Relaxed structures: P-3m1 HfS2(0001) on Pmn21 Cu2MgSiS4(010)

4 cells of HfS2(0001) on 1 of Cu2MgSiS4(010), with [1-100] along [001]; the film is strained by +3.4% and −2.1% in the plane and −0.1% along its normal. The learned potential PET-MAD placed the film on the substrate, for up to three pairs of terminations. DFT then relaxed up to 6 Å on each side of the interface, with the rest of the substrate held and the rest of the film rigid, and the same atoms of each slab alone.

The interface (12 Cu, 16 Hf, 6 Mg, 56 S and 6 Si atoms), relaxed in r2SCAN+rVV10:
96
Lattice="6.1539 0 0 0 7.5068 0 0 0 53.76" pbc="T T F"
S 0.742 1.722 6.888
S 0.742 5.784 6.89
Cu 2.822 1.859 7.606
Cu 2.821 5.642 7.611
S 4.043 7.505 7.796
Si 0.052 0 7.924
Mg 0.133 3.753 8.12
S 3.796 3.752 8.273
S 0.677 0.004 10.001
Mg 3.14 0.002 10.1
Si 3.122 3.755 10.311
S 0.988 3.755 10.414
Cu 0.01 1.832 11.179
Cu 0.008 5.68 11.177
S 3.891 2.024 11.306
S 3.89 5.487 11.304
S 0.801 1.72 13.35
S 0.801 5.787 13.35
Cu 3.069 1.895 13.452
Cu 3.069 5.612 13.452
S 4.064 0 14.266
Si 0.047 0 14.373
Mg 0.06 3.753 14.517
S 3.762 3.753 14.612
S 0.685 0 16.413
Mg 3.137 0 16.508
Si 3.124 3.753 16.652
S 0.987 3.753 16.759
Cu 6.146 1.858 17.573
Cu 6.146 5.648 17.573
S 3.878 2.034 17.675
S 3.878 5.473 17.675
S 0.772 1.716 19.765
Cu 3.031 1.879 19.81
Cu 3.031 5.626 19.81
S 0.772 5.79 19.766
S 4.042 -0.001 20.585
Si 0.01 -0.001 20.798
Mg 0.012 3.752 20.939
S 3.714 3.753 20.888
Mg 3.095 0 22.806
S 0.648 0 22.871
Si 3.144 3.754 22.948
S 0.991 3.753 23.176
S 3.853 2.015 23.9
S 3.853 5.493 23.9
Cu 6.099 1.909 23.972
Cu 6.099 5.598 23.972
S 0.178 1.873 26.388
S 0.178 5.637 26.387
S 3.205 0.002 26.494
S 3.202 3.754 26.533
Hf 5.303 0.001 27.851
Hf 2.231 1.878 27.931
Hf 5.293 3.754 27.858
Hf 2.231 5.631 27.93
S 1.205 0.001 29.325
S 4.339 1.871 29.299
S 1.194 3.755 29.325
S 4.339 5.639 29.298
S 3.335 0.001 32.311
S 0.258 1.877 32.311
S 3.335 3.754 32.311
S 0.258 5.631 32.311
Hf 5.408 0.002 33.738
Hf 2.331 1.879 33.738
Hf 5.408 3.755 33.738
Hf 2.331 5.632 33.738
S 1.333 0.002 35.164
S 4.41 1.878 35.164
S 1.333 3.755 35.164
S 4.41 5.632 35.164
S 3.335 0.001 38.194
S 0.258 1.877 38.194
S 3.335 3.754 38.194
S 0.258 5.631 38.194
Hf 5.408 0.002 39.62
Hf 2.331 1.879 39.62
Hf 5.408 3.755 39.62
Hf 2.331 5.632 39.62
S 1.333 0.002 41.047
S 4.41 1.878 41.047
S 1.333 3.755 41.047
S 4.41 5.632 41.047
S 0.351 1.873 44.054
S 3.428 3.75 44.054
S 0.351 5.627 44.054
S 3.428 7.503 44.054
Hf 2.426 1.869 45.478
Hf 5.503 3.745 45.478
Hf 2.426 5.622 45.478
Hf 5.503 7.499 45.478
S 4.504 1.875 46.904
S 1.427 3.751 46.904
S 4.504 5.628 46.904
S 1.427 7.505 46.904

The strained slab of P-3m1 HfS2(0001) alone (16 Hf and 32 S atoms), relaxed in r2SCAN+rVV10:
48
Lattice="6.1539 0 0 0 7.5068 0 0 0 33.6" pbc="T T F"
S 0.135 1.873 6.58
S 3.211 3.749 6.581
S 0.135 5.626 6.58
S 3.209 7.503 6.58
Hf 2.216 1.871 8.009
Hf 5.292 3.747 8.004
Hf 2.216 5.624 8.009
Hf 5.292 7.501 8.001
S 4.29 1.873 9.429
S 1.213 3.751 9.431
S 4.291 5.628 9.429
S 1.212 7.504 9.429
S 3.331 0.002 12.428
S 0.254 1.878 12.428
S 3.331 3.755 12.428
S 0.254 5.632 12.428
Hf 5.404 0.003 13.854
Hf 2.327 1.88 13.854
Hf 5.404 3.756 13.854
Hf 2.327 5.633 13.854
S 1.329 0.003 15.281
S 4.405 1.879 15.281
S 1.329 3.756 15.281
S 4.405 5.633 15.281
S 3.331 0.002 18.31
S 0.254 1.878 18.31
S 3.331 3.755 18.31
S 0.254 5.632 18.31
Hf 5.404 0.003 19.736
Hf 2.327 1.88 19.736
Hf 5.404 3.756 19.736
Hf 2.327 5.633 19.736
S 1.329 0.003 21.163
S 4.405 1.879 21.163
S 1.329 3.756 21.163
S 4.405 5.633 21.163
S 0.347 1.874 24.17
S 3.424 3.751 24.17
S 0.347 5.628 24.17
S 3.424 7.504 24.17
Hf 2.422 1.87 25.595
Hf 5.499 3.746 25.595
Hf 2.422 5.623 25.595
Hf 5.499 7.5 25.595
S 4.499 1.876 27.02
S 1.422 3.752 27.02
S 4.499 5.629 27.02
S 1.422 7.506 27.02
